Relaxed structures: Fm-3m Ag(110) on I4122 CdAs2(110)

9 cells of Ag(110) on 4 of CdAs2(110), with [3-3-2] along [001]; the film is strained by +2.9% and −2.6% in the plane and +0.4% along its normal. The learned potential PET-MAD placed the film on the substrate, for up to three pairs of terminations. DFT then relaxed up to 6 Å on each side of the interface, with the rest of the substrate held and the rest of the film rigid, and the same atoms of each slab alone.

The strained slab of Fm-3m Ag(110) alone (Ag72), relaxed in r2SCAN+rVV10:
72
Lattice="-9.4017 0 0 -4.7008 -11.3092 0 0 0 23.04" pbc="T T F"
Ag -8.236 -10.675 6.538
Ag -5.625 -9.419 6.538
Ag -12.415 -8.162 6.538
Ag -9.803 -6.906 6.538
Ag -7.192 -5.649 6.538
Ag -4.58 -4.393 6.538
Ag -1.969 -3.136 6.538
Ag -8.759 -1.879 6.538
Ag -6.147 -0.623 6.538
Ag -12.936 -10.677 7.868
Ag -10.325 -9.42 7.868
Ag -7.713 -8.163 7.868
Ag -5.102 -6.907 7.868
Ag -2.49 -5.65 7.868
Ag -9.28 -4.394 7.868
Ag -6.669 -3.137 7.868
Ag -4.057 -1.881 7.868
Ag -1.445 -0.624 7.868
Ag -8.235 -10.678 9.366
Ag -5.623 -9.421 9.366
Ag -12.413 -8.165 9.366
Ag -9.802 -6.908 9.366
Ag -7.19 -5.652 9.366
Ag -4.578 -4.395 9.366
Ag -1.967 -3.138 9.366
Ag -8.757 -1.882 9.366
Ag -6.145 -0.625 9.366
Ag -12.936 -10.679 10.793
Ag -10.325 -9.423 10.793
Ag -7.713 -8.166 10.793
Ag -5.102 -6.91 10.793
Ag -2.49 -5.653 10.793
Ag -9.28 -4.396 10.793
Ag -6.669 -3.14 10.793
Ag -4.057 -1.883 10.793
Ag -1.445 -0.627 10.793
Ag -8.236 -10.68 12.246
Ag -5.624 -9.424 12.246
Ag -12.415 -8.167 12.246
Ag -9.803 -6.91 12.246
Ag -7.191 -5.654 12.246
Ag -4.58 -4.397 12.246
Ag -1.968 -3.141 12.246
Ag -8.758 -1.884 12.246
Ag -6.147 -0.628 12.246
Ag -12.934 -10.675 13.674
Ag -10.322 -9.419 13.674
Ag -7.71 -8.162 13.674
Ag -5.099 -6.906 13.674
Ag -2.487 -5.649 13.674
Ag -9.277 -4.393 13.674
Ag -6.666 -3.136 13.674
Ag -4.054 -1.879 13.674
Ag -1.442 -0.623 13.674
Ag -8.236 -10.677 15.173
Ag -5.625 -9.421 15.173
Ag -12.415 -8.164 15.173
Ag -9.803 -6.908 15.173
Ag -7.192 -5.651 15.173
Ag -4.58 -4.394 15.173
Ag -1.969 -3.138 15.173
Ag -8.759 -1.881 15.173
Ag -6.147 -0.625 15.173
Ag -12.938 -10.677 16.502
Ag -10.327 -9.42 16.502
Ag -7.715 -8.164 16.502
Ag -5.104 -6.907 16.502
Ag -2.492 -5.651 16.502
Ag -9.282 -4.394 16.502
Ag -6.671 -3.138 16.502
Ag -4.059 -1.881 16.502
Ag -1.448 -0.624 16.502
